Relaxed structures from a DFT study of interstitial H near the interface of pseudomorphic Si0.75Ge0.25 on Si(001)

They can include metastable forms and reference structures, such as a clean host or a free molecule. Learned potentials proposed many of the starting structures, and made any amorphous part.

A periodic cell (Ge30HSi210, charge +1), relaxed in HSE06:
241
Lattice="12.174 0 0 0 12.174 0 0 0 32.9198" pbc="T T T"
Si 7.91 0.598 0.673
Si 11.555 1.856 0.676
Si 3.032 3.031 0.697
Si 6.673 4.29 0.675
Ge 10.334 5.477 0.698
Si 1.823 6.676 0.689
Si 5.465 7.926 0.694
Ge 9.116 9.134 0.703
Ge 0.624 10.304 0.675
Si 4.265 11.562 0.701
Si 2.401 4.848 2.048
Si 6.103 6.111 2.042
Ge 0.001 0.023 2.067
Si 3.652 1.213 2.062
Ge 7.307 2.445 2.065
Si 10.955 3.633 2.087
Si 9.745 7.308 2.109
Si 1.217 8.465 2.084
Si 4.852 9.737 2.074
Si 8.464 10.979 2.075
Si 1.855 0.606 3.443
Si 5.463 1.795 3.439
Si 0.586 4.285 3.435
Ge 4.245 5.5 3.426
Si 7.905 6.713 3.426
Si 3.028 9.111 3.433
Si 6.665 10.352 3.45
Si 9.155 3.031 3.466
Si 11.575 7.89 3.465
Ge 10.299 11.568 3.486
Si 6.085 0.01 4.821
Ge 1.173 2.432 4.833
Ge 8.533 4.882 4.844
Si 0 6.077 4.849
Si 3.606 7.318 4.835
Si 7.291 8.518 4.78
Si 10.963 9.704 4.815
Si 2.429 10.942 4.773
Si 9.709 1.246 4.882
Ge 4.88 3.624 4.857
Si 4.242 11.546 6.126
Si 7.883 0.629 6.219
Si 2.996 3.106 6.227
Si 10.381 5.468 6.249
Si 1.818 6.684 6.219
Ge 5.477 7.889 6.198
Ge 9.13 9.072 6.195
Ge 0.606 10.358 6.213
Si 11.517 1.828 6.267
Si 6.704 4.271 6.259
Si 3.347 1.125 7.389
Si 12.127 0.014 7.628
Si 7.382 2.47 7.593
Si 10.977 3.662 7.636
Si 2.426 4.891 7.635
Si 6.088 6.066 7.628
Si 9.723 7.248 7.62
Si 1.2 8.495 7.58
Ge 4.869 9.783 7.609
Ge 8.536 10.968 7.609
H 4.607 1.383 8.328
Si 1.754 0.608 9.017
Si 9.169 3.048 9.017
Si 0.618 4.278 9.009
Si 4.27 5.459 8.983
Si 7.91 6.655 8.98
Ge 11.552 7.917 9.007
Ge 2.995 9.134 9.002
Si 6.713 10.355 8.997
Si 10.357 11.567 9.035
Si 5.792 1.961 9.219
Si 9.748 1.214 10.381
Si 1.257 2.469 10.367
Si 4.868 3.715 10.446
Si 8.497 4.857 10.365
Si 0.03 6.084 10.395
Ge 3.661 7.27 10.421
Ge 7.319 8.508 10.386
Si 10.958 9.762 10.421
Si 2.382 10.976 10.38
Ge 6.174 12.154 10.46
Si 8.004 0.629 11.844
Ge 11.604 1.799 11.764
Si 3.044 3.051 11.782
Si 6.719 4.282 11.793
Ge 10.329 5.516 11.751
Si 1.811 6.675 11.805
Si 5.505 7.877 11.805
Si 9.144 9.165 11.791
Si 0.612 10.344 11.782
Ge 4.215 11.587 11.784
Si 1.246 8.527 13.137
Si 3.618 1.247 13.173
Si 7.333 2.461 13.153
Ge 10.963 3.664 13.192
Si 2.451 4.87 13.164
Si 6.106 6.082 13.188
Si 9.703 7.345 13.156
Ge 4.886 9.713 13.198
Si 8.556 10.962 13.191
Si 0.022 12.133 13.179
Si 1.833 0.574 14.537
Ge 5.486 1.835 14.547
Si 0.655 4.26 14.539
Si 4.269 5.481 14.541
Ge 11.561 7.951 14.525
Si 10.374 11.556 14.546
Si 9.103 3.08 14.56
Si 7.918 6.714 14.55
Si 3.023 9.107 14.566
Si 6.74 10.362 14.567
Ge 9.726 1.224 15.928
Ge 1.237 2.42 15.934
Si 4.878 3.688 15.937
Si 8.519 4.896 15.925
Ge 0.025 6.076 15.943
Si 3.664 7.297 15.919
Si 7.32 8.531 15.923
Si 10.959 9.772 15.947
Si 2.439 10.942 15.917
Si 6.091 12.154 15.94
Si 7.885 0.598 17.319
Si 11.563 1.832 17.331
Si 3.083 3.056 17.314
Si 6.704 4.28 17.291
Si 10.332 5.47 17.309
Si 1.871 6.705 17.32
Si 5.489 7.921 17.277
Si 9.137 9.136 17.294
Si 0.618 10.359 17.294
Si 4.258 11.557 17.284
Si 4.872 9.738 18.649
Si 0.005 0 18.666
Si 3.667 1.214 18.653
Si 7.301 2.445 18.654
Si 10.952 3.658 18.673
Si 2.45 4.872 18.672
Si 6.092 6.1 18.652
Si 9.744 7.31 18.655
Si 1.23 8.533 18.657
Si 8.52 10.951 18.665
Si 1.835 0.615 20.014
Si 5.484 1.828 20.019
Si 9.126 3.043 20.021
Si 0.613 4.268 20.019
Si 4.274 5.485 20.022
Si 7.916 6.704 20.014
Si 11.573 7.916 20.01
Si 3.051 9.137 20.018
Si 6.693 10.344 20.017
Si 10.349 11.563 20.018
Si 6.092 0.001 21.374
Si 9.739 1.216 21.376
Si 1.221 2.439 21.373
Si 4.874 3.655 21.377
Si 8.521 4.874 21.373
Si 0.004 6.093 21.375
Si 3.656 7.31 21.377
Si 7.304 8.523 21.378
Si 10.959 9.738 21.374
Si 2.441 10.963 21.375
Si 7.915 0.606 22.735
Si 11.567 1.828 22.73
Si 3.045 3.049 22.732
Si 6.699 4.262 22.735
Si 10.349 5.481 22.73
Si 1.829 6.701 22.733
Si 5.48 7.915 22.736
Si 9.132 9.131 22.733
Si 0.611 10.351 22.73
Si 4.265 11.57 22.733
Si 0 0.003 24.09
Si 3.652 1.222 24.09
Si 7.306 2.434 24.09
Si 10.957 3.654 24.089
Si 2.434 4.873 24.09
Si 6.087 6.087 24.093
Si 9.739 7.304 24.09
Si 1.217 8.526 24.091
Si 4.871 9.743 24.091
Si 8.523 10.956 24.094
Si 1.825 0.613 25.447
Si 5.478 1.827 25.447
Si 9.131 3.042 25.448
Si 0.608 4.264 25.448
Si 4.26 5.479 25.448
Si 7.914 6.694 25.449
Si 11.565 7.915 25.448
Si 3.043 9.135 25.447
Si 6.695 10.348 25.45
Si 10.349 11.567 25.45
Si 6.083 0 26.806
Si 9.738 1.218 26.81
Si 1.216 2.439 26.807
Si 4.868 3.652 26.804
Si 8.518 4.866 26.807
Si 12.171 6.088 26.808
Si 3.649 7.307 26.802
Si 7.305 8.521 26.806
Si 10.956 9.74 26.808
Si 2.434 10.961 26.805
Si 7.907 0.609 28.164
Si 11.565 1.829 28.167
Si 3.043 3.046 28.164
Si 6.69 4.258 28.165
Si 10.343 5.474 28.163
Si 1.825 6.699 28.162
Si 5.476 7.911 28.158
Si 9.128 9.133 28.165
Si 0.609 10.35 28.163
Si 4.257 11.568 28.166
Si 0.002 0.002 29.521
Si 3.649 1.221 29.526
Si 7.294 2.431 29.525
Si 10.952 3.652 29.529
Si 2.433 4.873 29.52
Si 6.075 6.084 29.519
Si 9.73 7.3 29.517
Si 1.218 8.525 29.521
Si 4.869 9.735 29.515
Si 8.517 10.959 29.524
Si 1.824 0.609 30.885
Si 5.47 1.827 30.893
Si 9.119 3.039 30.881
Si 0.611 4.262 30.878
Si 4.252 5.48 30.888
Si 7.897 6.697 30.871
Si 11.56 7.906 30.866
Si 3.051 9.124 30.878
Si 6.687 10.349 30.878
Si 10.347 11.573 30.874
Si 9.736 1.218 32.245
Si 1.214 2.437 32.242
Si 8.486 4.866 32.223
Si 0.013 6.093 32.23
Si 7.27 8.514 32.23
Si 10.947 9.734 32.206
Si 2.47 10.959 32.228
Si 6.082 12.17 32.247
Si 4.851 3.654 32.252
Si 3.646 7.304 32.255

A periodic cell (Ge30HSi210, charge +1), relaxed in HSE06:
241
Lattice="12.174 0 0 0 12.174 0 0 0 32.9198" pbc="T T T"
Si 7.91 0.598 0.673
Si 11.555 1.856 0.676
Si 3.031 3.031 0.697
Si 6.672 4.29 0.675
Ge 10.334 5.477 0.698
Si 1.823 6.676 0.689
Si 5.465 7.926 0.694
Ge 9.115 9.134 0.703
Ge 0.624 10.304 0.675
Si 4.265 11.562 0.702
Si 2.401 4.848 2.048
Si 6.103 6.111 2.042
Ge 0 0.023 2.067
Si 3.652 1.213 2.062
Ge 7.306 2.445 2.065
Si 10.955 3.633 2.087
Si 9.745 7.308 2.11
Si 1.217 8.465 2.084
Si 4.851 9.737 2.074
Si 8.464 10.98 2.075
Si 1.855 0.606 3.443
Si 5.463 1.795 3.439
Si 0.585 4.285 3.435
Ge 4.245 5.5 3.426
Si 7.905 6.713 3.426
Si 3.028 9.111 3.433
Si 6.665 10.352 3.45
Si 9.155 3.031 3.466
Si 11.575 7.89 3.465
Ge 10.299 11.568 3.486
Si 6.084 0.01 4.821
Ge 1.173 2.433 4.833
Ge 8.532 4.882 4.844
Si 0 6.077 4.85
Si 3.606 7.318 4.835
Si 7.29 8.518 4.78
Si 10.963 9.704 4.815
Si 2.429 10.942 4.773
Si 9.709 1.246 4.882
Ge 4.88 3.624 4.857
Si 4.242 11.546 6.126
Si 7.883 0.629 6.219
Si 2.996 3.105 6.227
Si 10.381 5.468 6.249
Si 1.818 6.684 6.219
Ge 5.477 7.889 6.198
Ge 9.13 9.073 6.195
Ge 0.606 10.358 6.214
Si 11.517 1.829 6.267
Si 6.704 4.271 6.259
Si 3.347 1.125 7.389
Si 12.127 0.014 7.629
Si 7.382 2.47 7.593
Si 10.977 3.663 7.636
Si 2.426 4.891 7.635
Si 6.087 6.066 7.628
Si 9.723 7.249 7.62
Si 1.2 8.495 7.58
Ge 4.869 9.783 7.609
Ge 8.536 10.968 7.61
H 4.609 1.386 8.326
Si 1.754 0.608 9.017
Si 9.169 3.048 9.018
Si 0.618 4.278 9.009
Si 4.269 5.459 8.983
Si 7.91 6.655 8.98
Ge 11.552 7.917 9.008
Ge 2.995 9.134 9.002
Si 6.713 10.355 8.997
Si 10.357 11.567 9.035
Si 5.792 1.961 9.219
Si 9.749 1.214 10.381
Si 1.256 2.47 10.367
Si 4.868 3.715 10.447
Si 8.497 4.858 10.366
Si 0.03 6.084 10.395
Ge 3.661 7.27 10.421
Ge 7.319 8.508 10.386
Si 10.957 9.763 10.421
Si 2.382 10.976 10.38
Ge 6.173 12.154 10.46
Si 8.004 0.63 11.844
Ge 11.604 1.799 11.764
Si 3.044 3.051 11.782
Si 6.718 4.283 11.793
Ge 10.329 5.516 11.751
Si 1.811 6.675 11.805
Si 5.505 7.878 11.805
Si 9.144 9.165 11.791
Si 0.612 10.344 11.782
Ge 4.215 11.587 11.784
Si 1.246 8.527 13.137
Si 3.618 1.247 13.174
Si 7.333 2.461 13.153
Ge 10.963 3.664 13.192
Si 2.451 4.87 13.164
Si 6.105 6.082 13.188
Si 9.703 7.345 13.156
Ge 4.885 9.713 13.198
Si 8.556 10.962 13.19
Si 0.022 12.133 13.179
Si 1.833 0.574 14.537
Ge 5.485 1.835 14.547
Si 0.655 4.26 14.539
Si 4.269 5.481 14.541
Ge 11.561 7.951 14.525
Si 10.374 11.556 14.546
Si 9.103 3.08 14.56
Si 7.917 6.714 14.551
Si 3.023 9.107 14.567
Si 6.739 10.363 14.568
Ge 9.725 1.224 15.928
Ge 1.236 2.42 15.935
Si 4.878 3.688 15.937
Si 8.519 4.896 15.925
Ge 0.025 6.076 15.943
Si 3.664 7.297 15.92
Si 7.32 8.531 15.923
Si 10.958 9.772 15.947
Si 2.438 10.943 15.917
Si 6.091 12.154 15.94
Si 7.885 0.598 17.319
Si 11.563 1.832 17.331
Si 3.083 3.056 17.314
Si 6.703 4.28 17.292
Si 10.331 5.47 17.309
Si 1.871 6.705 17.32
Si 5.488 7.921 17.277
Si 9.136 9.136 17.294
Si 0.617 10.36 17.294
Si 4.257 11.557 17.284
Si 4.872 9.738 18.649
Si 0.005 0 18.667
Si 3.667 1.214 18.653
Si 7.301 2.445 18.654
Si 10.952 3.658 18.674
Si 2.45 4.872 18.672
Si 6.092 6.1 18.652
Si 9.744 7.31 18.655
Si 1.229 8.533 18.657
Si 8.519 10.951 18.665
Si 1.835 0.615 20.014
Si 5.483 1.828 20.019
Si 9.126 3.043 20.022
Si 0.613 4.268 20.019
Si 4.273 5.485 20.023
Si 7.916 6.704 20.015
Si 11.573 7.916 20.01
Si 3.05 9.137 20.018
Si 6.693 10.344 20.018
Si 10.349 11.563 20.018
Si 6.091 0.001 21.375
Si 9.739 1.216 21.376
Si 1.22 2.439 21.374
Si 4.874 3.655 21.377
Si 8.52 4.874 21.374
Si 0.004 6.093 21.375
Si 3.655 7.31 21.377
Si 7.304 8.523 21.378
Si 10.959 9.738 21.374
Si 2.441 10.963 21.375
Si 7.915 0.606 22.735
Si 11.567 1.828 22.73
Si 3.044 3.049 22.732
Si 6.698 4.262 22.735
Si 10.349 5.481 22.73
Si 1.828 6.701 22.734
Si 5.479 7.915 22.737
Si 9.132 9.131 22.733
Si 0.611 10.351 22.73
Si 4.264 11.57 22.734
Si -0.001 0.002 24.09
Si 3.652 1.222 24.09
Si 7.306 2.433 24.091
Si 10.956 3.654 24.089
Si 2.434 4.873 24.091
Si 6.086 6.087 24.093
Si 9.739 7.304 24.091
Si 1.217 8.526 24.091
Si 4.87 9.743 24.091
Si 8.523 10.956 24.094
Si 1.825 0.613 25.448
Si 5.478 1.827 25.447
Si 9.131 3.042 25.448
Si 0.607 4.264 25.448
Si 4.26 5.479 25.448
Si 7.914 6.694 25.449
Si 11.564 7.915 25.449
Si 3.043 9.135 25.447
Si 6.695 10.348 25.45
Si 10.348 11.567 25.451
Si 6.083 0 26.806
Si 9.738 1.218 26.81
Si 1.216 2.439 26.807
Si 4.867 3.652 26.805
Si 8.518 4.866 26.807
Si 12.171 6.088 26.808
Si 3.649 7.307 26.802
Si 7.305 8.52 26.806
Si 10.955 9.74 26.808
Si 2.433 10.961 26.805
Si 7.907 0.609 28.164
Si 11.565 1.829 28.167
Si 3.043 3.046 28.164
Si 6.69 4.258 28.165
Si 10.343 5.474 28.163
Si 1.825 6.699 28.162
Si 5.476 7.91 28.158
Si 9.128 9.133 28.165
Si 0.609 10.35 28.163
Si 4.256 11.568 28.166
Si 0.002 0.002 29.521
Si 3.648 1.221 29.527
Si 7.294 2.431 29.525
Si 10.951 3.652 29.529
Si 2.433 4.873 29.52
Si 6.074 6.084 29.519
Si 9.73 7.3 29.517
Si 1.218 8.525 29.521
Si 4.869 9.735 29.515
Si 8.517 10.959 29.524
Si 1.824 0.609 30.885
Si 5.47 1.827 30.893
Si 9.119 3.039 30.881
Si 0.611 4.262 30.879
Si 4.252 5.48 30.888
Si 7.897 6.697 30.872
Si 11.56 7.906 30.866
Si 3.051 9.124 30.879
Si 6.687 10.349 30.879
Si 10.347 11.573 30.875
Si 9.736 1.218 32.245
Si 1.214 2.437 32.243
Si 8.486 4.866 32.223
Si 0.013 6.093 32.23
Si 7.27 8.514 32.23
Si 10.946 9.734 32.206
Si 2.47 10.959 32.228
Si 6.081 12.17 32.247
Si 4.85 3.654 32.252
Si 3.645 7.304 32.255

A periodic cell (Ge30HSi210, net moment 1 μB), relaxed in HSE06:
241
Lattice="12.174 0 0 0 12.174 0 0 0 32.9198" pbc="T T T"
Si 7.906 0.596 0.679
Si 11.551 1.852 0.679
Si 3.027 3.027 0.701
Si 6.668 4.286 0.68
Ge 10.323 5.476 0.694
Si 1.817 6.669 0.686
Si 5.462 7.922 0.697
Ge 9.112 9.133 0.708
Ge 0.62 10.302 0.678
Si 4.262 11.56 0.706
Si 2.394 4.845 2.047
Si 6.097 6.106 2.047
Ge -0.001 0.021 2.073
Si 3.648 1.209 2.068
Ge 7.3 2.442 2.074
Si 10.942 3.635 2.081
Si 9.741 7.304 2.113
Si 1.211 8.456 2.079
Si 4.846 9.732 2.077
Si 8.46 10.977 2.082
Si 5.457 1.791 3.449
Si 0.569 4.286 3.422
Ge 4.24 5.491 3.431
Si 7.901 6.707 3.431
Si 3.018 9.103 3.427
Si 1.852 0.603 3.45
Si 9.151 3.027 3.471
Si 11.572 7.887 3.467
Si 6.659 10.351 3.455
Ge 10.295 11.568 3.494
Si 6.078 0.005 4.831
Ge 1.163 2.442 4.821
Si 12.173 6.074 4.849
Si 3.603 7.314 4.835
Si 7.286 8.515 4.784
Si 10.963 9.702 4.82
Si 2.432 10.933 4.774
Si 9.705 1.245 4.893
Ge 4.868 3.618 4.871
Ge 8.528 4.878 4.852
Si 4.227 11.546 6.125
Si 7.874 0.636 6.226
Si 2.972 3.082 6.219
Si 1.82 6.676 6.222
Ge 5.473 7.883 6.203
Ge 9.127 9.073 6.199
Ge 0.608 10.358 6.216
Si 11.524 1.826 6.268
Si 6.702 4.256 6.267
Si 10.384 5.463 6.252
Si 3.32 1.108 7.36
Si 12.127 0.012 7.636
Si 7.39 2.47 7.617
Si 10.994 3.662 7.64
Si 2.442 4.879 7.629
Si 6.091 6.059 7.629
Si 9.725 7.246 7.62
Si 1.203 8.491 7.578
Ge 4.868 9.785 7.604
Ge 8.523 10.969 7.612
H 4.585 1.51 8.312
Si 1.757 0.604 8.999
Si 9.179 3.049 9.012
Si 0.638 4.275 9.007
Si 4.279 5.448 8.99
Si 7.913 6.651 8.983
Ge 11.556 7.915 9.008
Ge 2.997 9.136 9.002
Si 6.705 10.355 9.002
Si 10.348 11.565 9.031
Si 5.825 1.976 9.253
Si 9.747 1.214 10.378
Si 1.273 2.461 10.361
Si 8.502 4.852 10.365
Si 0.04 6.08 10.393
Ge 3.67 7.269 10.417
Ge 7.323 8.508 10.385
Si 10.959 9.764 10.419
Si 2.386 10.984 10.377
Si 4.902 3.719 10.462
Ge 6.186 12.163 10.459
Ge 10.335 5.517 11.747
Si 8.007 0.624 11.843
Ge 11.612 1.797 11.753
Si 3.059 3.054 11.773
Si 6.727 4.297 11.805
Si 1.821 6.674 11.803
Si 5.511 7.876 11.807
Si 9.149 9.166 11.792
Si 0.618 10.344 11.777
Ge 4.226 11.587 11.774
Si 7.341 2.463 13.148
Si 1.254 8.528 13.133
Si 3.626 1.248 13.165
Ge 10.97 3.662 13.185
Si 2.462 4.868 13.161
Si 6.122 6.092 13.202
Si 9.71 7.346 13.155
Ge 4.894 9.718 13.195
Si 8.569 10.965 13.195
Si 0.03 12.134 13.174
Si 1.843 0.575 14.53
Ge 5.493 1.837 14.543
Si 0.663 4.26 14.533
Si 4.278 5.484 14.541
Ge 11.57 7.953 14.523
Si 10.387 11.554 14.548
Si 9.109 3.08 14.557
Si 7.929 6.724 14.56
Si 3.032 9.108 14.563
Si 6.75 10.364 14.567
Ge 9.733 1.225 15.926
Ge 1.244 2.419 15.93
Si 4.885 3.688 15.934
Si 8.527 4.897 15.924
Ge 0.032 6.076 15.94
Si 3.67 7.298 15.918
Si 7.331 8.539 15.928
Si 10.97 9.772 15.949
Si 2.446 10.944 15.914
Si 6.099 12.156 15.937
Si 7.892 0.599 17.317
Si 11.571 1.833 17.329
Si 3.09 3.057 17.311
Si 6.71 4.28 17.289
Si 10.339 5.471 17.308
Si 1.877 6.705 17.319
Si 5.496 7.923 17.276
Si 9.146 9.141 17.298
Si 0.628 10.36 17.295
Si 4.265 11.557 17.282
Si 4.878 9.738 18.648
Si 0.012 0.001 18.666
Si 3.673 1.214 18.651
Si 7.307 2.446 18.653
Si 10.959 3.658 18.672
Si 2.455 4.871 18.67
Si 6.098 6.101 18.65
Si 9.75 7.311 18.655
Si 1.236 8.533 18.657
Si 8.527 10.955 18.667
Si 1.841 0.615 20.014
Si 5.489 1.829 20.017
Si 9.131 3.043 20.021
Si 0.619 4.268 20.019
Si 4.279 5.485 20.021
Si 7.922 6.704 20.014
Si 11.579 7.917 20.011
Si 3.057 9.137 20.018
Si 6.699 10.345 20.017
Si 10.356 11.566 20.02
Si 6.095 0.001 21.374
Si 9.744 1.217 21.377
Si 1.225 2.439 21.373
Si 4.878 3.654 21.376
Si 8.524 4.874 21.373
Si 0.008 6.093 21.375
Si 3.66 7.309 21.377
Si 7.308 8.523 21.378
Si 10.963 9.738 21.374
Si 2.445 10.963 21.375
Si 7.919 0.606 22.735
Si 11.571 1.829 22.731
Si 3.048 3.049 22.732
Si 6.702 4.262 22.735
Si 10.353 5.481 22.73
Si 1.832 6.701 22.734
Si 5.483 7.915 22.736
Si 9.136 9.131 22.733
Si 0.615 10.351 22.73
Si 4.268 11.57 22.734
Si 0.002 0.002 24.09
Si 3.654 1.221 24.09
Si 7.308 2.433 24.091
Si 10.959 3.654 24.09
Si 2.436 4.872 24.091
Si 6.089 6.087 24.093
Si 9.741 7.303 24.091
Si 1.219 8.526 24.091
Si 4.872 9.742 24.091
Si 8.525 10.955 24.094
Si 1.827 0.612 25.448
Si 5.479 1.826 25.448
Si 9.132 3.041 25.449
Si 0.609 4.263 25.449
Si 4.261 5.479 25.449
Si 7.915 6.693 25.45
Si 11.566 7.914 25.449
Si 3.044 9.135 25.448
Si 6.697 10.347 25.45
Si 10.35 11.566 25.451
Si 9.737 1.216 26.811
Si 1.215 2.437 26.809
Si 4.867 3.65 26.806
Si 8.518 4.864 26.808
Si 12.171 6.087 26.809
Si 3.648 7.306 26.803
Si 7.304 8.519 26.806
Si 10.955 9.739 26.809
Si 2.433 10.96 26.807
Si 6.083 12.173 26.807
Si 7.906 0.607 28.166
Si 11.563 1.827 28.168
Si 3.043 3.044 28.166
Si 6.689 4.256 28.166
Si 10.342 5.472 28.165
Si 1.824 6.698 28.164
Si 5.475 7.91 28.159
Si 9.127 9.131 28.166
Si 0.609 10.348 28.165
Si 4.256 11.567 28.168
Si 0 -0.001 29.523
Si 3.647 1.219 29.529
Si 7.292 2.429 29.527
Si 10.949 3.648 29.53
Si 2.431 4.871 29.522
Si 6.071 6.083 29.519
Si 9.727 7.298 29.518
Si 1.216 8.523 29.524
Si 4.868 9.734 29.517
Si 8.515 10.957 29.526
Si 1.822 0.607 30.887
Si 5.468 1.825 30.896
Si 9.116 3.036 30.884
Si 0.608 4.258 30.878
Si 4.25 5.478 30.89
Si 7.892 6.696 30.871
Si 11.557 7.904 30.868
Si 3.049 9.123 30.881
Si 6.685 10.347 30.882
Si 10.344 11.57 30.877
Si 9.732 1.214 32.249
Si 1.21 2.434 32.246
Si 8.477 4.865 32.221
Si 0.007 6.087 32.229
Si 7.267 8.512 32.233
Si 10.943 9.731 32.209
Si 2.467 10.957 32.232
Si 4.846 3.651 32.256
Si 3.642 7.301 32.258
Si 6.078 12.168 32.251
